Relaxed structures: P-6m2 WC(10-10) on P63/mmc Er(10-10)

7 cells of WC(10-10) on 3 of Er(10-10), with [2-423] along [1-21-3]; the film is strained by +3.4% and −0.9% in the plane and −0.6% along its normal. The learned potential PET-MAD placed the film on the substrate, for up to three pairs of terminations. DFT then relaxed up to 6 Å on each side of the interface, with the rest of the substrate held and the rest of the film rigid, and the same atoms of each slab alone.

The interface (35 C, 24 Er and 35 W atoms), relaxed in r2SCAN+rVV10:
94
Lattice="3.5685 5.5164 0 -7.1369 5.5164 0 0 0 35.84" pbc="T T F"
Er -1.796 4.136 6.545
Er 1.773 4.136 6.545
Er -1.796 9.652 6.545
Er -0.012 1.374 7.687
Er -3.58 6.891 7.687
Er -0.012 6.89 7.687
Er -3.574 4.136 9.662
Er -0.006 4.136 9.662
Er -3.574 9.652 9.662
Er -5.357 6.893 10.764
Er -1.789 6.893 10.764
Er 1.78 6.893 10.764
Er 1.791 4.084 12.912
Er -1.805 4.153 12.911
Er -5.35 4.136 12.984
Er 0.057 6.846 13.64
Er -0.077 1.383 13.654
Er -3.565 6.894 13.667
Er 0.006 4.177 16.085
Er -3.388 4.341 16.226
Er -3.723 9.57 16.221
Er -5.426 6.787 16.367
Er -1.691 7.128 16.364
Er -1.798 1.426 16.509
C -1.322 3.402 18.138
C -5.351 4.189 18.094
C 1.32 4.98 18.142
C -2.805 5.784 18.179
C -4.334 8.123 18.182
C 0.219 1.041 18.276
C -0.216 7.344 18.278
W 0.768 3 18.986
W -0.768 5.383 18.982
W -3.302 3.765 19.059
W -4.805 6.132 19.067
W -2.333 7.768 19.067
W -3.835 10.135 19.059
W -1.783 1.434 19.174
C 0 4.192 20.676
C -4.067 4.97 20.711
C -1.533 6.553 20.696
C -5.603 7.347 20.697
C -3.069 8.93 20.711
C -2.551 2.624 20.757
C 2.552 5.76 20.757
W -0.494 2.231 21.55
W 2.03 3.792 21.538
W -2.029 4.592 21.538
W -6.115 5.375 21.545
W 0.495 6.153 21.549
W -3.568 6.95 21.538
W -1.021 8.526 21.544
C 0.257 1.039 23.217
C -1.273 3.403 23.217
C -5.351 4.192 23.217
C 1.276 4.98 23.217
C -2.802 5.768 23.217
C -0.253 7.344 23.217
C -4.332 8.132 23.217
W -1.786 1.435 24.042
W 0.763 3.011 24.042
W -3.315 3.799 24.042
W -0.766 5.375 24.042
W -4.844 6.163 24.042
W -2.296 7.739 24.042
W -3.825 10.103 24.042
C -2.55 2.616 25.712
C -0.001 4.192 25.712
C -4.08 4.98 25.712
C 2.547 5.768 25.712
C -1.531 6.556 25.712
C -5.609 7.345 25.712
C -3.06 8.921 25.712
W -0.512 2.223 26.557
W 2.037 3.799 26.557
W -2.041 4.588 26.557
W -6.119 5.375 26.557
W 0.508 6.164 26.557
W -3.571 6.952 26.557
W -1.021 8.528 26.557
C 0.249 1.038 28.264
C -1.28 3.402 28.264
C -5.358 4.19 28.264
C 1.269 4.978 28.264
C -2.809 5.766 28.264
C -0.261 7.342 28.264
C -4.339 8.13 28.264
W -1.789 1.432 28.957
W 0.76 3.008 28.957
W -3.318 3.796 28.957
W -0.769 5.372 28.957
W -4.848 6.16 28.957
W -2.299 7.736 28.957
W -3.828 10.1 28.957

The strained slab of P-6m2 WC(10-10) alone (35 C and 35 W atoms), relaxed in r2SCAN+rVV10:
70
Lattice="3.5685 5.5164 0 -7.1369 5.5164 0 0 0 24" pbc="T T F"
C 0.264 1.034 6.738
C -1.265 3.398 6.738
C -5.344 4.186 6.738
C 1.284 4.975 6.738
C -2.795 5.763 6.738
C -0.246 7.339 6.738
C -4.324 8.127 6.738
W -1.775 1.428 7.319
W 0.774 3.004 7.319
W -3.305 3.793 7.319
W -0.756 5.369 7.319
W -4.834 6.157 7.319
W -2.285 7.733 7.319
W -3.814 10.097 7.319
C -2.54 2.611 9.031
C 0.009 4.187 9.031
C -4.069 4.975 9.031
C 2.558 5.763 9.031
C -1.52 6.551 9.031
C -5.598 7.339 9.031
C -3.049 8.915 9.031
W -0.5 2.217 9.839
W 2.048 3.793 9.839
W -2.03 4.581 9.839
W -6.108 5.369 9.839
W 0.519 6.157 9.839
W -3.559 6.945 9.839
W -1.01 8.521 9.839
C 0.265 1.034 11.513
C -1.264 3.398 11.513
C -5.342 4.186 11.513
C 1.285 4.974 11.513
C -2.793 5.762 11.513
C -0.244 7.339 11.513
C -4.323 8.127 11.513
W -1.777 1.429 12.338
W 0.772 3.005 12.338
W -3.306 3.793 12.338
W -0.757 5.37 12.338
W -4.836 6.158 12.338
W -2.287 7.734 12.338
W -3.816 10.098 12.338
C -2.542 2.611 14.008
C 0.007 4.187 14.008
C -4.071 4.975 14.008
C 2.556 5.763 14.008
C -1.522 6.551 14.008
C -5.6 7.339 14.008
C -3.051 8.915 14.008
W -0.503 2.218 14.852
W 2.046 3.794 14.852
W -2.032 4.582 14.852
W -6.111 5.37 14.852
W 0.517 6.158 14.852
W -3.562 6.946 14.852
W -1.013 8.523 14.852
C 0.258 1.033 16.559
C -1.271 3.397 16.559
C -5.349 4.185 16.559
C 1.278 4.973 16.559
C -2.801 5.761 16.559
C -0.252 7.337 16.559
C -4.33 8.125 16.559
W -1.78 1.427 17.253
W 0.769 3.003 17.253
W -3.31 3.791 17.253
W -0.761 5.367 17.253
W -4.839 6.155 17.253
W -2.29 7.731 17.253
W -3.819 10.095 17.253
